Relaxed structures from a DFT study of an O vacancy near the interface of HfO2/SiO2 on Si0.75Ge0.25(001) strained to Si

They can include metastable forms and reference structures, such as a clean host or a free molecule. Learned potentials proposed many of the starting structures, and made any amorphous part.

A reaction's end (Ge22H6Hf33O130Si100), relaxed in r2SCAN:
291
Lattice="10.8885 0 0 0 10.8885 0 1.0626 -0.3853 38.1647" pbc="T T T"
O 2.851 2.769 0.076
O 8.32 8.138 0.124
Si 4.056 3.867 0.221
Si 9.485 9.275 0.199
Si 1.602 1.753 0.328
Si 2.007 7.063 0.294
Si 4.078 9.394 0.278
Si 7.213 6.985 0.401
Si 7.511 1.807 0.487
Si 9.151 3.578 0.484
Ge 2.837 0.062 1.541
Si 0.253 8.145 1.499
Si 8.525 0.057 1.633
Si 5.686 2.781 1.607
Si 3.08 5.512 1.636
Ge 5.598 8.187 1.627
Ge 8.313 5.396 1.733
Ge 0.076 2.762 1.762
Si 4.304 1.382 2.936
Ge 1.567 4.218 2.994
Si 9.818 6.797 2.961
Si 1.53 9.528 2.971
Ge 7.03 9.62 2.966
Si 6.925 4.098 3.134
Si 4.346 6.812 3.107
Si 9.776 1.3 3.172
Ge 8.412 8.168 4.347
Si 5.625 0.05 4.369
Ge 2.941 2.743 4.355
Si 8.356 2.72 4.425
Si 0.213 5.516 4.432
Si 2.923 8.205 4.368
Si 0.268 -0.036 4.468
Si 5.661 5.48 4.513
Si 1.599 1.377 5.803
Si 6.987 1.374 5.752
Si 4.268 4.112 5.782
Si 9.746 4.104 5.776
Si 7.05 6.839 5.823
Si 1.578 6.859 5.755
Si 9.751 9.529 5.773
Si 4.298 9.557 5.764
Ge 8.366 0.012 7.138
Ge 5.621 2.724 7.141
Si 2.978 0.049 7.161
Si 0.221 2.744 7.16
Ge 2.916 5.486 7.162
Si 8.422 5.481 7.166
Si 5.668 8.208 7.165
Ge 11.083 8.16 7.165
Si 9.749 1.379 8.525
Ge 7.008 4.129 8.533
Si 4.321 6.836 8.54
Ge 1.581 9.579 8.542
Si 4.304 1.375 8.583
Si 1.557 4.11 8.556
Si 9.737 6.811 8.59
Si 7.022 9.544 8.568
Si 5.693 0.03 9.938
Si 11.052 0.016 9.913
Ge 8.364 2.707 9.943
Si 2.958 2.784 9.906
Si 5.644 5.487 9.93
Si 11.111 5.471 9.945
Si 8.389 8.197 9.944
Ge 2.966 8.184 9.96
Si 1.577 1.382 11.156
Si 4.318 4.134 11.334
Si 9.72 4.123 11.264
Si 1.554 6.835 11.344
Si 6.999 6.846 11.275
Si 4.365 9.575 11.3
Si 7.009 1.346 11.393
Si 9.731 9.547 11.362
Ge 11.071 2.677 12.528
Ge 2.929 0.059 12.566
Si 5.66 2.75 12.735
Si 2.984 5.545 12.684
Ge 8.352 5.49 12.671
Ge 5.682 8.182 12.738
Si 11.158 8.251 12.743
Si 8.36 -0.022 12.787
Ge 1.559 4.101 13.88
Si 9.806 1.318 14.039
Si 4.283 1.369 14.041
Si 7.047 4.073 14.132
Si 9.756 6.859 14.065
Si 1.782 9.507 14.056
Si 4.193 6.956 14.175
Ge 6.975 9.574 14.328
Si 2.633 2.515 15.209
Si 10.918 5.229 15.244
Si 0.566 0.171 15.28
Si 8.757 2.942 15.32
Si 5.772 5.674 15.32
Si 5.071 10.547 15.428
H 7.035 6.771 15.524
Si 8.249 7.899 15.563
O 1.569 1.393 15.744
O 9.825 4.107 15.81
Si 3.507 8.694 15.756
H 0.782 5.844 16.356
O 3.084 3.322 16.552
O 8.218 2.167 16.655
O 11.051 10.337 16.711
H 5.48 0.204 16.753
O 5.323 5.444 16.867
O 4.706 8.191 16.879
O 2.233 8.63 16.868
O 8.658 7.89 17.153
H 4.434 7.48 17.468
Si 1.097 9.419 17.693
Si 2.621 3.393 18.099
O 6.52 3.505 18.056
Si 7.908 2.671 18.159
O 1.103 4.004 18.238
O 10.023 5.892 18.203
Si 5.394 4.631 18.266
Si 9.649 7.455 18.394
O 10.981 8.351 18.388
O 2.698 1.923 18.745
O 9.267 3.43 18.657
O 3.878 4.245 18.725
Si 10.527 4.47 18.828
O 1.816 10.311 18.844
O 7.486 1.458 19.112
O 5.996 5.557 19.448
Si 2.031 0.793 19.679
O 8.883 7.677 19.833
O 0.561 1.378 20.079
O 6.691 10.044 20.151
Si 7.55 0.522 20.415
O 10.74 4.702 20.402
O 9.148 0.248 20.609
O 2.906 0.563 21.016
Si 6.396 5.167 20.975
Si 10.392 1.046 21.23
O 7.834 4.501 21.247
Si 9.159 7.967 21.412
Hf 5.995 8.778 21.468
O 5.274 4.141 21.581
O 6.383 6.637 21.679
O 10.343 8.925 21.733
O 7.078 1.194 21.8
O 3.242 5.736 21.817
Hf 9.715 4.451 22.006
O 4.144 8.205 22.039
O 10.014 2.406 22.101
O 2.843 3.121 22.315
Si 3.88 4.343 22.345
O 9.307 6.561 22.266
O 1.542 7.68 22.293
O 7.836 8.555 22.258
O 11.052 0.264 22.49
Si 3.004 7.163 22.525
O 5.383 10.254 22.727
Hf 3.131 1.011 22.93
O 11.289 4.806 23.314
Hf 0.681 9.21 23.269
O 2.574 9.933 23.438
Hf 7.565 6.617 23.518
Hf 6.569 0.826 23.687
O 4.889 1.929 23.731
O 1.585 1.796 23.894
O 3.831 4.575 24.003
O 6.458 4.979 23.979
Hf 10.428 1.515 24.13
O 8.851 4.84 24.125
O 8.399 1.949 24.177
O 3.33 7.183 24.2
O 5.862 7.589 24.213
Hf 1.837 3.808 24.335
Hf 4.425 9.173 24.282
O 11.456 7.805 24.809
Hf 10.419 6.013 24.901
O 10.627 10.57 24.888
O 8.723 7.433 24.961
O 6.21 10.124 25.043
Hf 5.025 5.894 25.146
O 3.704 0.308 25.213
Hf 7.49 3.578 25.174
O 10.991 3.052 25.418
O 1.369 5.457 25.634
O 6.563 1.646 25.7
Hf 4.527 2.17 25.87
O 2.707 2.991 26.059
O 5.573 3.983 26.091
Hf 2.145 7.296 26.167
O 3.703 8.749 26.184
O 6.692 6.242 26.48
O 3.748 6.001 26.667
O 8.59 9.748 26.682
O 9.783 5.974 26.777
Hf 6.805 -0.269 26.91
Hf 10.51 10.395 26.946
O 1.444 0.752 27.003
Hf 8.286 7.564 26.952
O 1.267 9.095 27.025
O 7.984 3.731 27.065
Hf 3.008 10.45 27.06
O 9.913 1.428 27.183
Hf 0.931 2.693 27.319
O 4.677 0.868 27.507
O 6.481 8.792 27.712
Hf 6.5 4.891 28.053
O 1.936 6.884 28.229
O 9.959 7.925 28.185
O 7.254 1.109 28.344
O 10.378 3.887 28.36
Hf 8.866 2.467 28.533
O 2.231 3.771 28.478
O 4.894 3.649 28.62
Hf 3.369 5.452 28.653
O 8.012 6.148 28.71
Hf 9.945 5.829 28.913
O 5.215 6.368 29.004
O 2.76 9.698 29.022
O 10.611 10.313 29.029
Hf 0.823 8.488 29.135
Hf 5.587 1.857 29.36
O 0.917 1.844 29.502
Hf 5.755 8.307 29.546
O 7.292 3.444 29.559
O 5.398 10.462 29.815
O 3.719 1.484 30.052
O 11.061 6.913 30.272
O 9.269 1.856 30.428
Hf 2.349 2.948 30.358
O 2.894 5.092 30.539
O 7.374 8.188 30.522
Hf 10.891 0.467 30.741
Hf 3.594 10.339 30.675
O 9.53 4.644 30.891
O 4.391 8.447 31.043
O 0.911 9.339 31.042
O 5.843 2.481 31.392
Hf 7.92 3.22 31.55
O 1.938 0.835 31.757
O 1.046 3.664 31.809
Si 10.568 4.481 32.111
Si 7.703 8.383 32.092
O 3.494 3.358 32.226
O 7.064 4.907 32.224
Hf 11.156 7.846 32.298
O 9.873 0.072 32.432
O 2.384 7.19 32.417
O 9.163 7.82 32.356
O 7.454 9.93 32.468
Hf 2.505 5.161 32.617
Si 4.825 2.578 32.668
O 7.797 1.684 32.784
O 11.225 5.79 32.778
O 6.49 7.569 32.905
O 3.202 9.816 32.854
O 4.254 1.095 33.039
Si 8.4 0.224 33.078
Si 2.74 0.454 33.146
O 4.715 5.921 33.094
Hf 4.045 7.929 33.115
O 9.744 3.565 33.208
Si 6.365 5.916 33.24
O 5.436 3.3 33.998
O 11.191 8.704 34.085
O 1.917 0.762 34.463
O 2.43 5.17 34.579
O 8.255 0.044 34.702
O 7.178 5.819 34.652
Si 9.969 3.415 34.871
O 3.407 7.585 34.971
O 11.497 2.867 35.204
O 8.777 2.488 35.41
O 9.63 4.896 35.409
O 9.252 7.453 35.391
O 3.48 2.528 35.475
Si 5.107 2.781 35.527
Si 10.751 8.121 35.517
Si 1.948 1.947 35.582
Si 8.482 6.043 35.609
Si 2.43 6.424 35.599
Si 7.796 1.22 35.711
O 6.183 1.546 35.663
O 11.811 6.955 35.877
O 5.445 3.78 36.775
O 10.815 9.199 36.763
O 1.856 1.261 37.046
O 2.842 5.855 37.069
O 7.872 5.971 37.112
O 8.121 0.759 37.215
H 5.792 9.583 37.236
H 10.712 3.63 37.331
O 4.026 7.91 37.965

A reaction's end (Ge22H6Hf33O130Si100), relaxed in r2SCAN:
291
Lattice="10.8885 0 0 0 10.8885 0 1.0626 -0.3853 38.1647" pbc="T T T"
O 2.836 2.77 0.086
O 8.303 8.14 0.129
Si 4.045 3.864 0.221
Si 9.472 9.272 0.196
Si 1.589 1.751 0.328
Si 1.993 7.059 0.293
Si 4.061 9.394 0.276
Si 7.199 6.982 0.396
Si 7.498 1.803 0.486
Si 9.136 3.574 0.483
Ge 2.821 0.06 1.541
Si 0.237 8.14 1.498
Si 8.511 0.053 1.634
Si 5.672 2.776 1.608
Si 3.067 5.51 1.637
Ge 5.581 8.184 1.623
Ge 8.296 5.392 1.729
Ge 0.06 2.758 1.761
Si 4.286 1.379 2.936
Ge 1.549 4.216 2.992
Si 9.798 6.793 2.959
Si 1.512 9.526 2.967
Ge 7.01 9.617 2.964
Si 6.909 4.097 3.132
Si 4.329 6.813 3.108
Si 9.759 1.299 3.173
Ge 8.389 8.162 4.344
Si 5.604 0.044 4.369
Ge 2.922 2.74 4.353
Si 8.338 2.718 4.425
Si 0.192 5.511 4.43
Si 2.903 8.205 4.367
Si 0.251 -0.039 4.467
Si 5.645 5.481 4.512
Si 6.966 1.372 5.748
Si 1.578 1.374 5.803
Si 4.248 4.112 5.775
Si 9.726 4.101 5.778
Si 7.031 6.837 5.83
Si 1.555 6.859 5.75
Si 9.728 9.524 5.764
Si 4.274 9.555 5.767
Ge 8.345 0.005 7.128
Ge 5.6 2.725 7.134
Si 2.955 0.049 7.166
Si 0.199 2.739 7.161
Ge 2.895 5.486 7.152
Si 8.403 5.476 7.174
Si 5.641 8.204 7.17
Ge 11.055 8.155 7.16
Si 9.722 1.37 8.52
Si 1.538 4.115 8.547
Ge 6.984 4.121 8.537
Si 4.294 6.824 8.544
Ge 1.549 9.574 8.536
Si 4.283 1.385 8.581
Si 9.718 6.809 8.598
Si 6.997 9.549 8.563
Si 11.019 0.007 9.911
Si 5.681 0.052 9.933
Ge 8.338 2.69 9.943
Si 2.942 2.804 9.903
Si 5.614 5.471 9.937
Si 11.099 5.465 9.95
Si 8.345 8.189 9.939
Ge 2.928 8.175 9.952
Si 1.542 1.403 11.124
Si 9.694 4.114 11.248
Si 6.964 6.831 11.278
Si 4.344 9.576 11.255
Si 6.983 1.355 11.424
Si 4.301 4.125 11.369
Si 1.547 6.817 11.365
Si 9.673 9.546 11.354
Ge 2.941 0.107 12.497
Ge 11.046 2.678 12.522
Si 2.991 5.55 12.735
Ge 8.324 5.458 12.654
Ge 5.638 8.203 12.709
Si 11.045 8.182 12.711
Si 8.308 -0.041 12.815
Si 5.657 2.766 12.798
Ge 1.542 4.093 13.877
Si 1.619 9.605 13.869
Si 9.749 1.338 14.028
Si 4.271 1.333 14.065
Si 9.656 6.832 14.089
Si 7 4.157 14.199
Si 4.275 6.932 14.222
Ge 6.979 9.467 14.351
Si 2.624 2.511 15.203
Si 10.895 5.228 15.23
Si 0.517 0.216 15.264
Si 8.72 2.967 15.323
Si 3.205 8.774 15.37
Si 5.019 10.416 15.401
Si 6.076 5.992 15.453
Si 7.986 7.597 15.598
O 1.547 1.4 15.738
O 9.827 4.095 15.811
H 0.779 5.857 16.322
O 3.103 3.313 16.533
O 8.235 2.152 16.66
O 11.097 10.297 16.659
H 5.281 -0.04 16.808
O 2.372 8.674 16.821
O 5.416 5.707 16.953
O 8.582 7.802 17.153
Si 1.154 9.403 17.648
O 6.585 3.621 17.932
Si 7.93 2.729 18.144
Si 2.664 3.394 18.088
O 1.151 4.008 18.239
Si 5.434 4.704 18.217
O 10.064 5.882 18.182
Si 9.658 7.439 18.339
O 11.021 8.31 18.27
O 9.313 3.437 18.638
O 2.745 1.923 18.737
O 3.934 4.261 18.666
H 5.755 8.554 18.725
Si 10.571 4.475 18.826
O 1.839 10.309 18.807
O 7.434 1.601 19.158
H 5.574 7.081 19.329
O 5.355 8.049 19.442
O 6.015 5.545 19.488
Si 2.067 0.787 19.666
O 8.928 7.697 19.791
O 0.604 1.383 20.067
O 6.712 10.177 20.167
Si 7.565 0.633 20.441
O 10.768 4.712 20.399
O 9.166 0.341 20.563
O 2.932 0.543 21.002
Si 6.412 5.136 21.031
Si 10.426 1.079 21.22
O 7.855 4.477 21.249
Si 9.158 7.979 21.382
Hf 5.965 8.803 21.383
O 5.282 4.104 21.59
O 6.368 6.614 21.708
O 10.342 8.933 21.723
O 7.127 1.283 21.841
O 3.293 5.75 21.824
Hf 9.744 4.474 22.013
O 10.063 2.434 22.104
O 9.299 6.573 22.239
O 4.179 8.226 22.179
O 7.81 8.557 22.185
O 2.845 3.123 22.307
O 1.569 7.686 22.291
Si 3.89 4.336 22.356
O 11.052 0.269 22.477
Si 3.021 7.158 22.564
O 5.322 10.336 22.701
Hf 3.169 0.994 22.927
O 11.315 4.828 23.316
Hf 0.684 9.212 23.266
Hf 7.567 6.638 23.518
O 2.56 9.947 23.454
Hf 6.56 0.841 23.687
O 4.893 1.968 23.745
O 1.61 1.786 23.894
O 3.84 4.567 24.011
O 6.477 4.985 23.979
Hf 10.446 1.514 24.126
O 8.87 4.852 24.116
O 8.425 1.961 24.194
O 3.329 7.153 24.234
Hf 1.848 3.798 24.338
O 5.881 7.582 24.26
Hf 4.454 9.171 24.258
O 11.47 7.801 24.805
Hf 10.434 6.015 24.912
O 10.635 10.564 24.881
O 8.739 7.442 24.961
O 6.246 10.114 25.013
O 3.737 0.314 25.208
Hf 7.514 3.583 25.173
Hf 5.039 5.888 25.158
O 11.005 3.053 25.414
O 6.573 1.642 25.699
O 1.376 5.452 25.651
Hf 4.538 2.179 25.876
O 2.715 2.993 26.067
O 5.593 3.983 26.094
Hf 2.161 7.293 26.166
O 3.711 8.753 26.171
O 6.71 6.234 26.493
O 3.764 5.998 26.68
O 8.603 9.744 26.686
O 9.782 5.968 26.781
Hf 6.818 -0.27 26.891
Hf 10.524 10.393 26.939
O 1.455 0.75 26.994
Hf 8.295 7.562 26.954
O 1.276 9.09 27.023
Hf 3.023 10.447 27.047
O 7.997 3.724 27.069
O 9.927 1.427 27.18
Hf 0.94 2.691 27.317
O 4.688 0.863 27.509
O 6.483 8.795 27.706
Hf 6.51 4.884 28.059
O 1.952 6.884 28.237
O 9.969 7.917 28.188
O 7.264 1.097 28.338
O 10.386 3.881 28.363
Hf 8.875 2.458 28.53
O 2.237 3.769 28.484
O 4.903 3.64 28.618
Hf 3.379 5.448 28.658
O 8.021 6.141 28.722
Hf 9.952 5.823 28.916
O 5.226 6.363 29.013
O 2.772 9.697 29.014
O 10.621 10.309 29.026
Hf 0.834 8.484 29.131
Hf 5.595 1.843 29.357
O 0.925 1.838 29.502
Hf 5.76 8.308 29.541
O 7.298 3.431 29.56
O 5.404 10.462 29.823
O 3.725 1.48 30.055
O 11.069 6.909 30.275
O 9.276 1.848 30.429
Hf 2.355 2.942 30.359
O 2.903 5.086 30.546
O 7.379 8.192 30.516
Hf 10.897 0.462 30.737
Hf 3.595 10.335 30.672
O 9.534 4.637 30.895
O 4.395 8.443 31.042
O 0.923 9.335 31.04
O 5.848 2.472 31.395
Hf 7.925 3.212 31.547
O 1.944 0.83 31.758
O 1.05 3.659 31.812
Si 10.572 4.476 32.113
Si 7.707 8.38 32.087
O 3.497 3.351 32.231
O 7.067 4.898 32.222
Hf 11.16 7.841 32.291
O 9.879 0.062 32.432
O 2.386 7.184 32.417
O 9.167 7.815 32.353
O 7.458 9.924 32.472
Hf 2.508 5.156 32.616
Si 4.829 2.572 32.669
O 7.805 1.678 32.788
O 11.228 5.786 32.781
O 6.494 7.562 32.898
O 3.206 9.811 32.857
O 4.258 1.091 33.048
Si 8.407 0.217 33.077
Si 2.745 0.449 33.146
O 4.717 5.916 33.093
Hf 4.048 7.925 33.109
O 9.748 3.56 33.212
Si 6.367 5.91 33.234
O 5.437 3.296 34.001
O 11.192 8.698 34.084
O 1.918 0.758 34.463
O 2.432 5.164 34.581
O 7.179 5.815 34.649
O 8.26 0.039 34.703
Si 9.969 3.411 34.872
O 3.412 7.58 34.971
O 11.497 2.864 35.21
O 8.779 2.484 35.416
O 9.629 4.891 35.415
O 9.252 7.447 35.392
O 3.48 2.521 35.482
Si 5.107 2.776 35.526
Si 10.752 8.116 35.514
Si 1.947 1.942 35.58
Si 8.481 6.039 35.605
Si 2.433 6.42 35.595
Si 7.797 1.215 35.708
O 6.184 1.542 35.664
O 11.814 6.954 35.881
O 5.44 3.772 36.779
O 10.808 9.193 36.764
O 1.849 1.256 37.046
O 2.84 5.85 37.069
O 7.864 5.968 37.108
O 8.114 0.752 37.216
H 5.775 9.583 37.234
H 10.702 3.626 37.332
O 4.006 7.913 37.97

A reaction's end (Ge22H6Hf33O130Si100), relaxed in r2SCAN:
291
Lattice="10.8885 0 0 0 10.8885 0 1.0626 -0.3853 38.1647" pbc="T T T"
O 2.81 2.763 0.078
O 8.274 8.136 0.124
Si 4.019 3.855 0.227
Si 9.446 9.264 0.203
Si 1.563 1.744 0.325
Si 1.963 7.048 0.295
Si 4.029 9.384 0.278
Si 7.174 6.976 0.398
Si 7.471 1.796 0.486
Si 9.106 3.567 0.485
Ge 2.787 0.05 1.541
Si 0.204 8.125 1.501
Si 8.478 0.043 1.634
Si 5.64 2.761 1.606
Si 3.033 5.497 1.639
Ge 5.548 8.171 1.621
Ge 8.263 5.383 1.733
Ge 10.918 2.745 1.759
Si 4.25 1.368 2.936
Ge 1.514 4.204 2.992
Si 9.762 6.783 2.963
Si 1.476 9.514 2.967
Ge 6.975 9.607 2.961
Si 6.872 4.082 3.13
Si 4.294 6.801 3.106
Si 9.725 1.287 3.171
Ge 8.35 8.153 4.345
Si 5.565 0.03 4.367
Ge 2.883 2.727 4.353
Si 8.299 2.704 4.422
Si 0.154 5.497 4.431
Si 2.865 8.19 4.364
Si 5.602 5.461 4.508
Si 0.21 10.833 4.466
Si 6.925 1.358 5.746
Si 1.536 1.36 5.798
Si 4.205 4.097 5.779
Si 9.682 4.087 5.774
Si 1.515 6.845 5.75
Si 6.985 6.821 5.818
Si 4.235 9.54 5.761
Si 9.689 9.511 5.771
Ge 8.298 -0.008 7.132
Ge 5.558 2.707 7.135
Si 2.912 0.032 7.156
Si 11.04 2.721 7.154
Ge 2.846 5.468 7.156
Si 8.355 5.467 7.162
Ge 11.014 8.137 7.165
Si 5.592 8.178 7.16
Si 9.673 1.364 8.52
Si 1.48 4.095 8.546
Ge 6.938 4.12 8.526
Si 4.238 6.813 8.546
Si 6.952 9.511 8.549
Ge 1.51 9.563 8.534
Si 4.237 1.359 8.574
Si 9.668 6.787 8.595
Si 5.627 -0.001 9.909
Si 10.97 -0.01 9.902
Ge 8.297 2.707 9.935
Si 2.884 2.776 9.889
Si 5.562 5.461 9.93
Si 8.303 8.166 9.94
Si 11.032 5.436 9.954
Ge 2.871 8.16 9.964
Si 1.483 1.383 11.123
Si 6.942 1.322 11.346
Si 4.235 4.106 11.337
Si 9.638 4.106 11.295
Si 6.923 6.805 11.278
Si 4.301 9.545 11.274
Si 1.457 6.806 11.36
Si 9.642 9.524 11.35
Ge 2.865 0.069 12.494
Ge 11.004 2.652 12.55
Si 5.571 2.671 12.695
Si 2.902 5.527 12.694
Ge 8.256 5.459 12.709
Ge 5.633 8.185 12.726
Si 8.295 -0.009 12.756
Si 10.959 8.147 12.758
Ge 1.464 4.106 13.898
Si 1.585 9.553 13.896
Si 4.181 1.328 14.033
Si 9.742 1.282 14.07
Si 6.923 3.969 14.094
Si 4.192 6.894 14.156
Si 9.509 6.885 14.2
Ge 6.968 9.58 14.284
Si 2.576 2.528 15.212
Si 10.791 5.248 15.229
Si 0.532 0.159 15.332
Si 8.671 2.919 15.318
Si 5.791 5.636 15.296
H 7.083 6.451 15.265
Si 3.25 8.761 15.346
Si 4.998 10.451 15.357
O 1.519 1.399 15.758
O 9.726 4.096 15.796
Si 8.04 8.052 15.867
H 0.709 5.823 16.327
O 3.101 3.304 16.545
O 8.173 2.157 16.677
H 5.243 0.007 16.757
O 6.634 8.12 16.779
O 2.506 8.646 16.836
O 11.217 10.24 16.756
O 5.349 5.497 16.867
O 9.113 8.064 17.133
H 6.651 7.673 17.633
Si 1.338 9.378 17.714
Si 2.666 3.407 18.099
O 6.54 3.553 18.093
Si 7.915 2.7 18.179
O 1.136 3.981 18.23
O 10.118 5.904 18.229
Si 5.412 4.691 18.258
Si 9.914 7.499 18.417
O 11.337 8.263 18.485
O 9.296 3.447 18.643
O 3.9 4.29 18.714
O 2.782 1.955 18.777
Si 10.574 4.464 18.831
O 2.053 10.314 18.825
O 7.507 1.495 19.151
O 6.022 5.62 19.442
Si 2.148 0.793 19.688
O 9.069 7.738 19.817
O 0.64 1.301 20.055
O 6.736 10.052 20.157
Si 7.604 0.528 20.427
O 10.795 4.673 20.408
O 9.205 0.25 20.592
O 3 0.583 21.04
Si 6.437 5.199 20.961
Si 10.461 1.033 21.215
O 7.876 4.53 21.23
Si 9.241 7.987 21.413
Hf 6.042 8.804 21.497
O 5.318 4.169 21.569
O 6.43 6.664 21.678
O 7.152 1.181 21.826
O 3.284 5.757 21.823
O 10.398 8.96 21.783
Hf 9.756 4.452 22.003
O 4.188 8.226 22.035
O 10.072 2.403 22.071
O 7.9 8.564 22.24
O 2.898 3.138 22.325
Si 3.929 4.367 22.345
O 9.367 6.571 22.254
O 1.587 7.698 22.315
O 11.123 0.283 22.493
Si 3.052 7.186 22.53
O 5.423 10.283 22.748
Hf 3.197 1.032 22.953
O 11.33 4.807 23.314
Hf 0.74 9.235 23.299
Hf 7.622 6.633 23.506
O 2.634 9.952 23.457
Hf 6.623 0.843 23.71
O 4.949 1.957 23.75
O 1.639 1.814 23.903
O 3.881 4.6 24.004
O 6.506 5.003 23.977
Hf 10.48 1.537 24.115
O 8.896 4.858 24.12
O 8.451 1.981 24.178
O 3.385 7.207 24.207
O 5.917 7.615 24.201
Hf 1.89 3.826 24.337
Hf 4.475 9.194 24.3
O 11.502 7.822 24.828
Hf 10.467 6.027 24.901
O 10.669 10.597 24.89
O 8.769 7.448 24.956
Hf 5.074 5.919 25.143
O 6.262 10.14 25.059
O 3.759 0.331 25.227
Hf 7.539 3.602 25.177
O 11.036 3.067 25.418
O 1.417 5.474 25.633
O 6.619 1.664 25.718
Hf 4.579 2.193 25.891
O 2.756 3.008 26.063
O 5.623 4.007 26.088
Hf 2.192 7.311 26.176
O 3.75 8.768 26.2
O 6.733 6.265 26.48
O 3.795 6.016 26.668
O 8.637 9.761 26.688
O 9.823 5.985 26.773
Hf 6.854 -0.254 26.927
Hf 10.554 10.416 26.949
O 1.487 0.769 27.005
Hf 8.33 7.578 26.95
O 1.311 9.113 27.032
O 8.027 3.75 27.07
Hf 3.051 10.468 27.073
O 9.953 1.446 27.193
Hf 0.965 2.707 27.316
O 4.723 0.882 27.52
O 6.524 8.806 27.72
Hf 6.536 4.906 28.049
O 1.978 6.896 28.234
O 10.001 7.932 28.187
O 7.296 1.121 28.36
O 10.418 3.904 28.364
Hf 8.905 2.486 28.541
O 2.266 3.778 28.478
O 4.93 3.657 28.602
Hf 3.406 5.456 28.652
O 8.048 6.162 28.706
Hf 9.98 5.842 28.915
O 5.249 6.375 29.007
O 2.793 9.716 29.033
O 10.644 10.324 29.029
Hf 0.858 8.5 29.141
Hf 5.621 1.872 29.364
O 0.94 1.854 29.502
Hf 5.78 8.316 29.547
O 7.318 3.457 29.562
O 5.434 10.476 29.823
O 3.748 1.5 30.052
O 11.095 6.922 30.275
O 9.298 1.873 30.436
Hf 2.37 2.955 30.358
O 2.925 5.098 30.537
O 7.395 8.183 30.523
Hf 10.914 0.477 30.744
Hf 3.633 10.357 30.683
O 9.546 4.66 30.888
O 4.418 8.46 31.048
O 0.923 9.349 31.048
O 5.859 2.5 31.396
Hf 7.94 3.233 31.554
O 1.959 0.846 31.752
O 1.06 3.679 31.804
Si 10.582 4.494 32.109
Si 7.717 8.385 32.093
O 3.503 3.364 32.229
O 7.075 4.917 32.219
Hf 11.168 7.857 32.302
O 9.888 0.078 32.431
O 2.396 7.202 32.415
O 9.176 7.821 32.359
O 7.469 9.934 32.459
Hf 2.518 5.172 32.612
Si 4.837 2.59 32.669
O 7.809 1.688 32.777
O 11.238 5.8 32.782
O 6.502 7.576 32.908
O 3.218 9.824 32.858
O 4.269 1.101 33.034
Si 8.412 0.229 33.072
Si 2.754 0.463 33.144
O 4.722 5.929 33.086
Hf 4.055 7.937 33.119
O 9.75 3.574 33.201
Si 6.371 5.922 33.235
O 5.436 3.311 34.004
O 11.189 8.713 34.091
O 1.918 0.767 34.453
O 2.437 5.171 34.572
O 7.175 5.817 34.65
O 8.256 0.045 34.694
Si 9.966 3.418 34.866
O 3.412 7.582 34.973
O 11.494 2.871 35.198
O 8.773 2.489 35.4
O 9.626 4.897 35.408
O 9.247 7.45 35.389
O 3.474 2.525 35.473
Si 5.101 2.782 35.528
Si 10.745 8.121 35.518
Si 1.941 1.948 35.576
Si 8.476 6.041 35.608
Si 2.429 6.422 35.595
Si 7.791 1.221 35.701
O 6.178 1.547 35.653
O 11.81 6.956 35.868
O 5.426 3.77 36.785
O 10.796 9.189 36.772
O 1.832 1.256 37.035
O 2.822 5.841 37.065
O 7.854 5.962 37.105
O 8.105 0.755 37.205
H 5.741 9.572 37.234
H 10.666 3.614 37.33
O 3.971 7.905 37.971
